Relaxed point defects in B6O (R-3m)

Each is one defect in a periodic cell, named by the atoms that it adds and removes. Nearby atoms may have rearranged, and its site needn't be the most stable one. Unless it was free, the lattice is the bulk crystal's, which may come from another functional.

One B vacancy (B95O16, charge +3), relaxed in r2SCAN:
111
Lattice="-5.3724 3.1017 8.1865 -5.3724 -3.1017 -8.1865 0 -6.2035 8.1865" pbc="T T T"
O -5.36 -3.111 -6.672
B -6.273 -3.621 -3.435
B -4.485 -3.614 -3.433
B -5.379 -2.085 -3.423
O -5.369 -6.208 -2.586
O -2.688 -1.551 -2.609
O -8.058 -1.533 -2.579
B -5.38 -4.725 -2.374
B -6.785 -2.295 -2.371
B -3.956 -2.278 -2.374
B -6.795 -3.921 -1.729
B -3.965 -3.903 -1.727
B -5.377 -1.473 -1.734
B -5.376 -4.117 -0.67
B -6.266 -2.58 -0.671
B -4.477 -2.571 -0.666
B -6.253 -6.737 0.649
B -4.478 -6.72 0.684
B -5.352 -5.179 0.653
B -8.952 -2.072 0.659
B -7.161 -2.071 0.662
B -3.568 -2.068 0.658
B -1.789 -2.07 0.662
B -8.048 -0.54 0.672
B -2.68 -0.53 0.66
O -8.054 -4.657 1.459
O -2.673 -4.661 1.509
O -5.365 -0.005 1.48
B -5.367 -7.859 1.727
B -6.802 -5.378 1.672
B -3.937 -5.381 1.728
B -8.055 -3.188 1.702
B -2.677 -3.18 1.722
B -9.468 -0.75 1.729
B -6.631 -0.734 1.723
B -4.09 -0.74 1.715
B -1.272 -0.746 1.723
B -6.809 -7.053 2.337
B -5.355 -4.535 2.34
B -3.943 -7.029 2.393
B -9.468 -2.385 2.356
B -6.63 -2.364 2.356
B -4.082 -2.362 2.36
B -1.269 -2.37 2.368
B -8.041 0.072 2.387
B -2.682 0.064 2.362
O -5.364 -3.097 2.583
B -6.17 -5.743 3.272
B -5.387 -7.238 3.437
B -4.48 -5.672 3.439
B -8.022 -2.608 3.402
B -2.682 -2.578 3.423
B -8.937 -1.063 3.442
B -7.146 -1.046 3.427
B -3.573 -1.039 3.422
B -1.795 -1.042 3.424
B -9.017 -5.164 4.78
B -3.572 -5.158 4.763
B -1.799 -5.167 4.753
B -8.099 -3.564 4.78
B -2.689 -3.615 4.753
B -6.257 -0.517 4.753
B -4.477 -0.519 4.754
B -5.369 1.021 4.753
O -5.39 -3.115 5.612
B -2.691 -6.292 5.811
B -9.488 -3.828 5.821
B -4.091 -3.834 5.816
B -1.286 -3.836 5.811
B -5.372 -1.615 5.815
B -6.788 0.817 5.81
B -3.974 0.806 5.815
B -8.099 -6.332 5.887
B -6.627 -3.78 5.888
B -9.5 -5.482 6.47
B -6.656 -5.465 6.474
B -4.099 -5.464 6.452
B -1.291 -5.471 6.457
B -8.064 -2.99 6.473
B -2.688 -3.013 6.459
B -6.782 -0.805 6.46
B -3.958 -0.817 6.464
B -5.38 1.624 6.459
O -5.412 -6.179 6.621
O -2.688 -1.55 6.692
O -8.067 -1.542 6.688
B -2.698 -5.693 7.518
B -8.962 -4.131 7.526
B -3.584 -4.14 7.516
B -1.806 -4.142 7.516
B -5.368 -1.028 7.516
B -6.265 0.516 7.517
B -4.479 0.512 7.516
B -8.074 -5.676 7.554
B -7.181 -4.132 7.557
B -4.475 -3.62 8.849
B -5.368 -2.07 8.847
B -6.244 -3.618 8.858
B -5.366 -4.747 9.908
B -6.77 -2.283 9.915
B -3.955 -2.287 9.889
B -3.955 -3.932 10.544
B -5.356 -1.464 10.545
B -6.768 -3.927 10.573
O -8.054 -4.655 10.808
O -2.685 -4.661 10.772
O -5.363 -0.004 10.784
B -5.355 -4.143 11.613
B -6.239 -2.584 11.627
B -4.438 -2.602 11.59
O -5.385 -3.097 14.872

One B vacancy (B95O16, charge +2, atomic moments summing to 0.7 μB), relaxed in r2SCAN:
111
Lattice="-5.3724 3.1017 8.1865 -5.3724 -3.1017 -8.1865 0 -6.2035 8.1865" pbc="T T T"
O -5.362 -3.109 -6.671
B -6.268 -3.625 -3.434
B -4.482 -3.617 -3.431
B -5.38 -2.089 -3.423
O -5.353 -6.215 -2.602
O -8.061 -1.552 -2.587
O -2.69 -1.548 -2.605
B -5.372 -4.734 -2.376
B -6.79 -2.298 -2.372
B -3.959 -2.28 -2.373
B -6.789 -3.924 -1.729
B -3.964 -3.906 -1.726
B -5.383 -1.471 -1.739
B -5.374 -4.12 -0.671
B -6.264 -2.584 -0.673
B -4.481 -2.572 -0.667
B -6.254 -6.737 0.655
B -4.481 -6.722 0.682
B -5.354 -5.182 0.657
B -8.95 -2.068 0.66
B -7.164 -2.068 0.661
B -3.571 -2.065 0.66
B -1.792 -2.066 0.664
B -8.046 -0.535 0.663
B -2.682 -0.527 0.662
O -8.058 -4.657 1.463
O -2.68 -4.659 1.507
O -5.367 -0.004 1.483
B -5.37 -7.855 1.728
B -6.805 -5.38 1.679
B -3.943 -5.383 1.728
B -8.057 -3.186 1.705
B -2.68 -3.179 1.722
B -9.463 -0.748 1.727
B -6.635 -0.734 1.721
B -4.092 -0.738 1.718
B -1.274 -0.743 1.724
B -6.81 -7.048 2.345
B -5.36 -4.539 2.346
B -3.947 -7.027 2.391
B -9.466 -2.383 2.363
B -6.634 -2.363 2.355
B -4.085 -2.362 2.363
B -1.27 -2.369 2.368
B -8.045 0.07 2.381
B -2.685 0.067 2.365
O -5.365 -3.097 2.583
B -6.178 -5.738 3.289
B -5.39 -7.236 3.439
B -4.482 -5.67 3.44
B -8.023 -2.614 3.409
B -2.682 -2.577 3.424
B -8.936 -1.064 3.439
B -7.148 -1.049 3.428
B -3.574 -1.038 3.426
B -1.795 -1.041 3.426
B -8.998 -5.224 4.79
B -3.57 -5.151 4.763
B -1.797 -5.166 4.756
B -8.021 -3.595 4.788
B -2.682 -3.616 4.755
B -6.259 -0.515 4.756
B -4.48 -0.513 4.759
B -5.372 1.026 4.758
O -5.367 -3.091 5.614
B -8.123 -6.322 5.845
B -2.692 -6.286 5.812
B -9.461 -3.853 5.791
B -4.088 -3.824 5.818
B -1.273 -3.838 5.81
B -5.367 -1.613 5.821
B -6.788 0.817 5.813
B -3.972 0.809 5.819
B -6.625 -3.767 5.88
B -4.102 -5.457 6.447
B -6.66 -5.441 6.43
B -9.5 -5.481 6.49
B -1.289 -5.47 6.462
B -8.049 -2.998 6.49
B -2.681 -3.014 6.461
B -6.782 -0.806 6.462
B -3.96 -0.812 6.469
B -5.381 1.626 6.465
O -5.419 -6.174 6.6
O -8.066 -1.541 6.687
O -2.687 -1.549 6.692
B -8.069 -5.694 7.517
B -2.701 -5.687 7.518
B -8.949 -4.135 7.521
B -7.172 -4.113 7.54
B -3.581 -4.138 7.517
B -1.804 -4.142 7.517
B -5.372 -1.024 7.522
B -6.266 0.515 7.519
B -4.484 0.515 7.523
B -4.483 -3.618 8.849
B -6.255 -3.618 8.86
B -5.373 -2.072 8.85
B -5.372 -4.742 9.908
B -6.775 -2.287 9.915
B -3.961 -2.289 9.897
B -3.963 -3.928 10.545
B -6.774 -3.924 10.569
B -5.364 -1.469 10.552
O -8.059 -4.656 10.808
O -2.69 -4.659 10.775
O -5.366 -0.004 10.782
B -5.362 -4.14 11.613
B -6.248 -2.587 11.621
B -4.456 -2.601 11.599
O -5.39 -3.101 14.887

One O vacancy (B96O15, charge -1, atomic moments summing to 0.6 μB), loosely relaxed in r2SCAN:
111
Lattice="-5.3724 3.1017 8.1865 -5.3724 -3.1017 -8.1865 0 -6.2035 8.1865" pbc="T T T"
B -6.258 -3.617 -3.416
B -4.488 -3.615 -3.411
B -5.371 -2.069 -3.419
O -5.371 -6.197 -2.587
O -8.06 -1.551 -2.596
O -2.684 -1.553 -2.594
B -5.373 -4.722 -2.354
B -6.781 -2.285 -2.367
B -3.964 -2.284 -2.362
B -6.782 -3.91 -1.717
B -3.964 -3.909 -1.713
B -5.372 -1.469 -1.72
B -5.373 -4.114 -0.654
B -6.273 -2.572 -0.659
B -4.475 -2.573 -0.654
B -6.251 -6.721 0.667
B -4.483 -6.713 0.672
B -5.37 -5.169 0.667
B -9.008 -2.061 0.68
B -3.534 -2.052 0.661
B -1.749 -2.072 0.683
B -7.219 -2.044 0.663
B -8.156 -0.51 0.674
B -2.591 -0.519 0.672
O -8.062 -4.655 1.496
O -2.679 -4.656 1.498
O -5.371 -0.011 1.49
B -5.352 -7.818 1.741
B -6.777 -5.384 1.723
B -3.963 -5.379 1.728
B -8.078 -3.175 1.726
B -2.674 -3.18 1.728
B -1.048 -0.769 1.744
B -9.721 -0.739 1.74
B -6.693 -0.722 1.719
B -4.053 -0.727 1.715
B -2.597 0.073 2.349
B -6.761 -7.015 2.362
B -3.973 -7.002 2.368
B -5.372 -4.561 2.371
B -9.49 -2.381 2.371
B -4.077 -2.352 2.361
B -1.265 -2.39 2.377
B -6.674 -2.349 2.362
B -8.142 0.08 2.35
O -5.378 -3.073 2.575
B -5.368 -7.228 3.424
B -6.261 -5.682 3.429
B -4.481 -5.677 3.434
B -8.079 -2.575 3.423
B -2.674 -2.579 3.427
B -9.004 -1.034 3.411
B -7.209 -1.015 3.414
B -3.537 -1.021 3.412
B -1.746 -1.042 3.418
B -6.271 -0.514 4.742
B -4.477 -0.514 4.746
B -8.953 -5.169 4.756
B -7.175 -5.165 4.763
B -3.569 -5.166 4.761
B -1.79 -5.169 4.761
B -8.065 -3.624 4.756
B -2.68 -3.627 4.76
B -5.372 1.022 4.757
O -5.37 -3.111 5.583
B -8.063 -6.281 5.819
B -2.682 -6.282 5.819
B -9.47 -3.837 5.816
B -6.652 -3.839 5.819
B -4.09 -3.842 5.817
B -1.272 -3.837 5.821
B -5.374 -1.635 5.801
B -6.781 0.809 5.814
B -3.963 0.81 5.818
B -9.471 -5.466 6.461
B -6.654 -5.467 6.467
B -4.089 -5.47 6.465
B -1.272 -5.466 6.465
B -8.059 -3.025 6.461
B -2.681 -3.026 6.463
B -6.782 -0.822 6.451
B -3.964 -0.821 6.455
B -5.371 1.62 6.463
O -5.372 -6.197 6.688
O -8.06 -1.55 6.688
O -2.686 -1.551 6.687
B -8.073 -5.679 7.522
B -2.67 -5.682 7.523
B -8.948 -4.134 7.517
B -7.172 -4.141 7.523
B -3.568 -4.144 7.521
B -1.79 -4.135 7.523
B -5.373 -1.042 7.51
B -6.257 0.495 7.513
B -4.488 0.498 7.517
B -5.37 -2.088 8.849
B -6.261 -3.627 8.852
B -4.48 -3.627 8.856
B -5.371 -4.745 9.911
B -6.781 -2.3 9.91
B -3.958 -2.299 9.913
B -6.789 -3.935 10.553
B -3.95 -3.934 10.556
B -5.37 -1.493 10.557
O -8.074 -4.652 10.779
O -2.663 -4.658 10.775
O -5.374 -0.037 10.807
B -5.37 -4.141 11.611
B -6.26 -2.605 11.61
B -4.479 -2.605 11.614
O -5.372 -3.107 14.883

One interstitial B atom (B97O16, charge -1), loosely relaxed in r2SCAN:
113
Lattice="-5.3724 3.1017 8.1865 -5.3724 -3.1017 -8.1865 0 -6.2035 8.1865" pbc="T T T"
O -5.356 -3.075 -6.639
B -6.276 -3.611 -3.4
B -4.502 -3.614 -3.439
B -5.391 -2.067 -3.422
O -5.37 -6.207 -2.598
O -2.686 -1.536 -2.647
O -8.058 -1.562 -2.529
B -5.363 -4.73 -2.364
B -3.976 -2.275 -2.429
B -6.774 -2.294 -2.336
B -3.949 -3.924 -1.769
B -6.766 -3.909 -1.688
B -5.345 -1.47 -1.704
B -5.346 -4.116 -0.654
B -4.347 -2.606 -0.712
B -6.219 -2.577 -0.634
B -2.686 -2.993 -0.083
B -6.254 -6.696 0.686
B -4.472 -6.707 0.697
B -5.337 -5.16 0.691
B -8.954 -2.054 0.675
B -7.166 -2.052 0.678
B -3.568 -1.837 0.735
B -1.808 -1.843 0.744
B -8.058 -0.513 0.679
B -2.687 -0.323 0.757
O -8.057 -4.641 1.505
O -5.386 0.028 1.543
B -2.688 -3.236 1.565
B -6.772 -5.367 1.739
B -8.06 -3.167 1.732
B -9.459 -0.729 1.74
B -6.657 -0.727 1.742
B -5.37 -7.81 1.753
B -3.963 -5.41 1.806
O -2.682 -4.749 1.813
B -4.095 -0.663 1.774
B -1.274 -0.663 1.779
B -6.781 -6.988 2.39
B -3.973 -7.022 2.416
B -5.365 -4.559 2.397
B -9.473 -2.359 2.373
B -6.645 -2.357 2.375
B -4.045 -2.341 2.378
B -1.326 -2.339 2.387
B -8.057 0.078 2.389
B -2.687 0.154 2.431
O -5.358 -3.077 2.585
B -5.392 -7.219 3.45
B -6.265 -5.678 3.445
B -8.058 -2.585 3.436
B -8.945 -1.041 3.432
B -7.17 -1.041 3.432
B -4.508 -5.692 3.474
B -2.688 -2.553 3.463
B -3.565 -1.025 3.466
B -1.806 -1.027 3.468
B -6.245 -0.513 4.743
B -8.944 -5.192 4.773
B -7.173 -5.191 4.777
B -3.576 -5.156 4.782
B -1.797 -5.155 4.785
B -8.057 -3.667 4.753
B -2.686 -3.613 4.781
B -4.468 -0.51 4.79
B -5.356 1.033 4.765
O -5.372 -3.106 5.59
B -8.059 -6.289 5.846
B -2.688 -6.27 5.838
B -9.472 -3.859 5.816
B -6.644 -3.857 5.82
B -4.092 -3.825 5.831
B -1.278 -3.822 5.832
B -5.388 -1.629 5.822
B -6.769 0.823 5.755
B -3.971 0.807 5.853
B -8.057 -3.064 6.421
B -6.795 -0.828 6.411
B -9.473 -5.472 6.479
B -6.645 -5.47 6.483
B -4.089 -5.448 6.48
B -1.283 -5.446 6.483
B -2.685 -2.999 6.478
O -8.06 -1.614 6.472
B -3.982 -0.809 6.5
B -5.397 1.629 6.484
O -5.362 -6.199 6.708
O -2.687 -1.527 6.732
B -8.059 -5.672 7.536
B -2.686 -5.618 7.539
B -8.946 -4.133 7.531
B -7.17 -4.131 7.535
B -3.579 -4.101 7.531
B -1.79 -4.099 7.534
B -5.399 -1.014 7.532
B -6.398 0.493 7.472
B -4.527 0.527 7.557
B -6.271 -3.606 8.88
B -4.491 -3.593 8.876
B -5.406 -2.058 8.878
B -5.376 -4.708 9.94
B -3.97 -2.264 9.928
B -6.778 -2.312 9.99
B -6.769 -3.922 10.6
B -3.964 -3.885 10.58
B -5.376 -1.459 10.584
O -8.059 -4.652 10.819
O -5.389 0.023 10.774
O -2.686 -4.587 10.868
B -5.351 -4.119 11.637
B -4.477 -2.576 11.636
B -6.234 -2.593 11.658
O -5.385 -3.097 14.892

One interstitial B atom (B97O16, charge +2, atomic moments summing to 0.7 μB), relaxed in r2SCAN:
113
Lattice="-5.3724 3.1017 8.1865 -5.3724 -3.1017 -8.1865 0 -6.2035 8.1865" pbc="T T T"
O -5.375 -3.115 -6.681
B -4.503 -3.645 -3.458
B -5.399 -2.092 -3.459
B -6.273 -3.632 -3.402
O -2.686 -1.561 -2.877
O -5.377 -6.212 -2.576
O -8.058 -1.568 -2.576
B -3.95 -2.289 -2.495
B -5.372 -4.744 -2.361
B -6.784 -2.295 -2.362
B -3.944 -3.93 -1.777
B -5.366 -1.465 -1.778
B -6.77 -3.92 -1.689
B -4.374 -2.536 -0.752
B -5.319 -4.117 -0.661
B -6.216 -2.563 -0.662
B -2.678 -1.568 -0.54
B -6.26 -6.739 0.653
B -4.479 -6.73 0.654
B -5.361 -5.184 0.655
B -8.958 -2.068 0.653
B -7.161 -2.067 0.656
B -8.058 -0.53 0.652
B -3.595 -2.085 0.803
B -1.784 -2.084 0.811
B -2.688 -0.517 0.805
O -8.058 -4.664 1.481
O -2.685 -4.66 1.507
O -5.369 -0.013 1.507
B -5.369 -7.835 1.718
B -6.787 -5.397 1.704
B -3.967 -5.406 1.719
B -8.06 -3.196 1.706
B -9.46 -0.747 1.715
B -6.657 -0.746 1.718
B -2.688 -3.228 1.808
B -4.128 -0.729 1.805
B -1.244 -0.727 1.809
B -6.78 -7.02 2.359
B -3.958 -7.031 2.361
B -5.379 -4.592 2.36
B -9.459 -2.379 2.359
B -6.659 -2.378 2.361
B -4.123 -2.392 2.449
B -8.058 0.074 2.359
B -2.685 0.099 2.449
B -1.25 -2.391 2.452
O -5.382 -3.116 2.611
B -5.378 -7.238 3.412
B -6.265 -5.699 3.415
B -4.487 -5.696 3.413
B -8.059 -2.592 3.417
B -8.948 -1.053 3.411
B -7.168 -1.053 3.413
B -2.687 -2.591 3.473
B -3.577 -1.046 3.471
B -1.792 -1.044 3.473
B -8.947 -5.177 4.742
B -7.17 -5.176 4.745
B -3.583 -5.15 4.725
B -1.79 -5.149 4.729
B -8.058 -3.638 4.743
B -6.242 -0.543 4.724
B -5.346 1.008 4.726
B -2.686 -3.622 4.787
B -4.471 -0.531 4.788
O -5.367 -3.11 5.612
B -2.688 -6.306 5.69
B -6.795 0.811 5.687
B -8.059 -6.29 5.807
B -9.467 -3.85 5.805
B -6.649 -3.849 5.808
B -4.099 -3.849 5.824
B -1.273 -3.847 5.827
B -5.374 -1.642 5.826
B -3.96 0.808 5.827
B -9.463 -5.475 6.444
B -6.655 -5.474 6.447
B -4.109 -5.492 6.407
B -1.264 -5.491 6.41
B -8.058 -3.041 6.445
B -6.801 -0.831 6.406
B -5.377 1.637 6.408
B -2.685 -3.049 6.499
B -3.976 -0.817 6.499
O -5.372 -6.214 6.642
O -8.06 -1.559 6.641
O -2.687 -1.56 6.751
B -2.687 -5.812 7.432
B -6.37 0.565 7.427
B -8.059 -5.689 7.511
B -8.947 -4.15 7.509
B -3.582 -4.207 7.524
B -1.789 -4.206 7.528
B -7.17 -4.15 7.513
B -5.426 -1.014 7.526
B -4.529 0.539 7.528
B -6.267 -3.629 8.838
B -4.486 -3.637 8.843
B -5.384 -2.082 8.841
B -5.378 -4.733 9.904
B -6.778 -2.306 9.903
B -3.957 -2.294 9.894
B -6.788 -3.93 10.545
B -3.966 -3.916 10.548
B -5.365 -1.491 10.546
O -8.06 -4.662 10.755
O -2.687 -4.652 10.797
O -5.365 -0.014 10.797
B -5.367 -4.136 11.599
B -6.257 -2.595 11.597
B -4.479 -2.596 11.605
O -5.375 -3.112 14.828

One interstitial O atom (B96O17, charge +2), loosely relaxed in r2SCAN:
113
Lattice="-5.3724 3.1017 8.1865 -5.3724 -3.1017 -8.1865 0 -6.2035 8.1865" pbc="T T T"
O -5.383 -3.112 -6.613
B -6.237 -3.604 -3.411
B -4.466 -3.615 -3.411
B -5.362 -2.061 -3.415
O -5.373 -6.204 -2.592
O -8.057 -1.552 -2.604
O -2.677 -1.55 -2.536
B -5.361 -4.74 -2.363
B -6.786 -2.273 -2.371
B -3.958 -2.284 -2.349
B -6.782 -3.917 -1.728
B -3.955 -3.926 -1.708
B -5.382 -1.46 -1.717
B -5.392 -4.15 -0.662
B -6.298 -2.591 -0.67
B -4.561 -2.62 -0.675
O -2.493 -1.474 0.072
B -6.274 -6.704 0.678
B -4.487 -6.721 0.675
B -5.379 -5.179 0.677
B -1.544 -2.314 0.678
B -8.941 -2.085 0.677
B -7.176 -2.065 0.679
B -3.728 -2.109 0.659
B -8.068 -0.523 0.676
B -2.816 -0.223 0.677
O -8.061 -4.654 1.507
O -2.689 -4.674 1.562
O -5.406 0.016 1.559
B -5.378 -7.808 1.741
B -6.791 -5.381 1.741
B -3.976 -5.405 1.742
B -8.058 -3.19 1.744
B -9.455 -0.755 1.739
B -6.67 -0.735 1.745
B -2.699 -3.251 1.82
B -4.163 -0.701 1.789
B -1.2 -0.683 1.915
B -6.79 -7.005 2.387
B -3.964 -7.022 2.388
B -5.376 -4.576 2.381
B -9.463 -2.377 2.389
B -6.652 -2.362 2.382
B -4.096 -2.368 2.369
B -1.264 -2.371 2.415
B -8.064 0.082 2.384
B -2.68 0.092 2.41
O -5.357 -3.087 2.582
B -5.375 -7.227 3.441
B -6.272 -5.682 3.444
B -4.484 -5.69 3.443
B -8.057 -2.589 3.447
B -8.944 -1.045 3.444
B -7.175 -1.039 3.445
B -3.598 -1.014 3.445
B -2.677 -2.592 3.464
B -1.841 -1.064 3.534
B -8.959 -5.172 4.776
B -7.18 -5.17 4.776
B -3.575 -5.178 4.764
B -1.796 -5.176 4.779
B -8.068 -3.631 4.776
B -2.678 -3.637 4.77
B -6.272 -0.509 4.764
B -4.486 -0.508 4.763
B -5.381 1.03 4.773
O -5.381 -3.111 5.535
B -8.066 -6.284 5.832
B -2.693 -6.272 5.849
B -9.474 -3.844 5.83
B -6.654 -3.841 5.824
B -4.111 -3.819 5.791
B -1.265 -3.835 5.831
B -5.36 -1.658 5.792
B -6.772 0.802 5.849
B -3.949 0.819 5.822
B -2.687 -2.998 6.437
B -3.931 -0.836 6.427
B -9.478 -5.474 6.482
B -6.655 -5.466 6.476
B -1.283 -5.457 6.492
B -4.124 -5.433 6.455
B -8.06 -3.028 6.477
B -6.761 -0.856 6.458
B -5.359 1.615 6.485
O -2.664 -1.545 6.636
O -5.376 -6.194 6.706
O -8.051 -1.553 6.714
B -8.063 -5.683 7.533
B -2.759 -5.509 7.522
B -8.951 -4.142 7.532
B -7.169 -4.138 7.537
B -1.808 -4.072 7.527
B -3.613 -4.039 7.493
B -5.291 -1.112 7.492
B -6.121 0.363 7.524
B -4.411 0.462 7.517
B -6.272 -3.619 8.869
B -4.491 -3.607 8.87
B -5.365 -2.085 8.867
B -5.386 -4.717 9.938
B -6.777 -2.3 9.935
B -3.961 -2.285 9.933
B -6.792 -3.919 10.579
B -3.969 -3.913 10.578
B -5.371 -1.478 10.578
O -8.067 -4.655 10.803
O -2.689 -4.652 10.813
O -5.376 -0.002 10.823
B -5.379 -4.124 11.637
B -6.262 -2.593 11.637
B -4.482 -2.586 11.636
O -5.39 -3.114 14.927

One interstitial O atom (B96O17, charge +1, atomic moments summing to 0.7 μB), loosely relaxed in r2SCAN:
113
Lattice="-5.3724 3.1017 8.1865 -5.3724 -3.1017 -8.1865 0 -6.2035 8.1865" pbc="T T T"
O -5.366 -3.1 -6.624
B -6.248 -3.608 -3.411
B -4.473 -3.613 -3.409
B -5.365 -2.068 -3.412
O -5.37 -6.205 -2.603
O -8.057 -1.549 -2.609
O -2.681 -1.551 -2.544
B -5.368 -4.74 -2.366
B -6.788 -2.279 -2.371
B -3.964 -2.287 -2.342
B -6.789 -3.92 -1.737
B -3.966 -3.927 -1.704
B -5.386 -1.469 -1.71
B -5.41 -4.16 -0.666
B -6.313 -2.603 -0.672
B -4.588 -2.64 -0.66
O -2.581 -1.514 0.015
B -6.268 -6.706 0.68
B -4.486 -6.72 0.682
B -5.378 -5.18 0.682
B -1.566 -2.263 0.679
B -8.941 -2.077 0.68
B -7.176 -2.066 0.684
B -3.75 -2.141 0.666
B -8.064 -0.523 0.681
B -2.763 -0.25 0.676
O -8.059 -4.654 1.51
O -2.688 -4.682 1.561
O -5.405 0.017 1.561
B -5.373 -7.818 1.746
B -6.788 -5.385 1.743
B -3.971 -5.402 1.748
B -8.058 -3.186 1.745
B -9.459 -0.745 1.744
B -6.665 -0.734 1.749
B -2.693 -3.237 1.795
B -4.15 -0.708 1.779
B -1.224 -0.703 1.84
B -6.786 -7.013 2.387
B -3.964 -7.02 2.392
B -5.373 -4.575 2.385
B -9.467 -2.372 2.389
B -6.649 -2.362 2.386
B -4.09 -2.363 2.384
B -1.276 -2.362 2.413
B -8.063 0.08 2.39
B -2.68 0.076 2.406
O -5.359 -3.092 2.593
B -5.375 -7.226 3.447
B -6.269 -5.685 3.446
B -4.487 -5.691 3.448
B -8.057 -2.585 3.448
B -8.945 -1.044 3.447
B -7.174 -1.04 3.449
B -3.586 -1.025 3.449
B -2.681 -2.586 3.459
B -1.813 -1.048 3.494
B -8.954 -5.17 4.778
B -7.176 -5.168 4.779
B -3.575 -5.176 4.77
B -1.796 -5.174 4.78
B -8.064 -3.629 4.778
B -2.683 -3.635 4.767
B -6.27 -0.51 4.77
B -4.487 -0.51 4.764
B -5.378 1.03 4.775
O -5.379 -3.108 5.549
B -8.063 -6.283 5.832
B -9.472 -3.841 5.831
B -6.652 -3.838 5.828
B -4.108 -3.825 5.799
B -1.268 -3.831 5.823
B -5.365 -1.648 5.8
B -3.949 0.816 5.817
B -2.69 -6.271 5.85
B -6.772 0.806 5.85
B -2.687 -2.999 6.435
B -3.936 -0.832 6.43
B -9.476 -5.472 6.484
B -6.652 -5.466 6.481
B -1.28 -5.451 6.491
B -4.111 -5.44 6.469
B -8.059 -3.025 6.48
B -6.762 -0.841 6.471
B -5.355 1.616 6.487
O -2.673 -1.547 6.635
O -5.374 -6.198 6.716
O -8.054 -1.55 6.721
B -8.061 -5.682 7.537
B -2.726 -5.511 7.534
B -8.951 -4.14 7.535
B -7.168 -4.137 7.539
B -1.798 -4.065 7.52
B -3.601 -4.048 7.499
B -5.299 -1.096 7.499
B -6.118 0.393 7.535
B -4.409 0.471 7.514
B -6.268 -3.618 8.87
B -4.488 -3.607 8.871
B -5.365 -2.083 8.869
B -5.383 -4.72 9.938
B -6.778 -2.299 9.935
B -3.961 -2.286 9.933
B -6.787 -3.917 10.579
B -3.965 -3.916 10.577
B -5.372 -1.475 10.576
O -8.063 -4.653 10.805
O -2.687 -4.66 10.8
O -5.38 0.003 10.807
B -5.374 -4.124 11.638
B -6.258 -2.591 11.636
B -4.48 -2.586 11.636
O -5.384 -3.109 14.921

B in place of one O atom (B97O15, charge +1), relaxed in r2SCAN:
112
Lattice="-5.3724 3.1017 8.1865 -5.3724 -3.1017 -8.1865 0 -6.2035 8.1865" pbc="T T T"
B -5.594 -2.966 -6.682
B -6.265 -3.621 -3.443
B -4.491 -3.612 -3.432
B -5.369 -2.07 -3.443
O -5.37 -6.203 -2.601
O -2.685 -1.554 -2.602
O -8.065 -1.547 -2.606
B -5.377 -4.732 -2.377
B -6.79 -2.283 -2.393
B -3.963 -2.283 -2.378
B -6.792 -3.916 -1.742
B -3.966 -3.914 -1.733
B -5.377 -1.465 -1.742
B -5.384 -4.11 -0.683
B -6.278 -2.578 -0.694
B -4.503 -2.585 -0.683
B -6.241 -6.667 0.625
B -4.446 -6.636 0.648
B -1.843 -2.14 0.649
B -2.713 -0.568 0.624
B -5.357 -5.127 0.659
B -8.966 -2.075 0.659
B -7.181 -2.06 0.655
B -3.606 -2.104 0.656
B -8.064 -0.507 0.659
O -8.051 -4.651 1.491
O -2.673 -4.661 1.496
O -5.369 -0.007 1.487
B -5.275 -7.687 1.712
B -6.78 -5.37 1.714
B -3.946 -5.349 1.728
B -8.064 -3.187 1.721
B -2.711 -3.216 1.727
B -1.337 -0.903 1.712
B -9.422 -0.774 1.734
B -6.646 -0.728 1.72
B -4.108 -0.748 1.71
B -6.773 -6.99 2.377
B -3.917 -6.953 2.383
B -5.367 -4.551 2.368
B -9.474 -2.39 2.368
B -6.668 -2.354 2.366
B -4.111 -2.38 2.366
B -1.305 -2.442 2.384
B -8.047 0.093 2.366
B -2.697 0.06 2.377
O -5.398 -3.083 2.603
B -5.343 -7.205 3.423
B -6.25 -5.67 3.431
B -4.47 -5.654 3.439
B -8.069 -2.581 3.425
B -2.709 -2.608 3.437
B -3.581 -1.058 3.429
B -1.797 -1.077 3.425
B -8.962 -1.033 3.412
B -7.174 -1.026 3.426
B -8.951 -5.168 4.757
B -7.173 -5.168 4.764
B -3.567 -5.163 4.766
B -1.786 -5.173 4.758
B -8.057 -3.629 4.754
B -2.686 -3.636 4.767
B -6.259 -0.515 4.751
B -4.483 -0.509 4.762
B -5.372 1.029 4.759
O -5.364 -3.108 5.578
B -8.063 -6.281 5.817
B -2.682 -6.286 5.812
B -9.468 -3.835 5.811
B -6.64 -3.836 5.813
B -4.093 -3.841 5.821
B -1.27 -3.839 5.813
B -5.37 -1.638 5.809
B -6.785 0.812 5.81
B -3.964 0.818 5.819
B -6.784 -0.826 6.449
B -9.469 -5.462 6.465
B -6.645 -5.466 6.461
B -4.094 -5.47 6.461
B -1.27 -5.47 6.461
B -8.05 -3.018 6.452
B -2.683 -3.025 6.462
B -3.96 -0.819 6.46
B -5.376 1.626 6.467
O -5.372 -6.201 6.681
O -2.688 -1.553 6.682
O -8.064 -1.547 6.68
B -8.057 -5.669 7.515
B -2.684 -5.688 7.513
B -8.933 -4.121 7.513
B -7.157 -4.134 7.515
B -3.568 -4.143 7.52
B -1.788 -4.134 7.516
B -5.371 -1.041 7.512
B -6.266 0.489 7.511
B -4.49 0.505 7.516
B -6.252 -3.621 8.844
B -4.474 -3.621 8.847
B -5.363 -2.082 8.846
B -5.363 -4.737 9.903
B -6.768 -2.297 9.906
B -3.951 -2.293 9.905
B -6.767 -3.921 10.548
B -3.945 -3.927 10.541
B -5.36 -1.489 10.551
O -2.645 -4.675 10.729
O -8.053 -4.638 10.772
O -5.38 -0.019 10.777
B -5.355 -4.139 11.609
B -6.247 -2.598 11.61
B -4.466 -2.599 11.611
O -5.37 -3.103 14.911
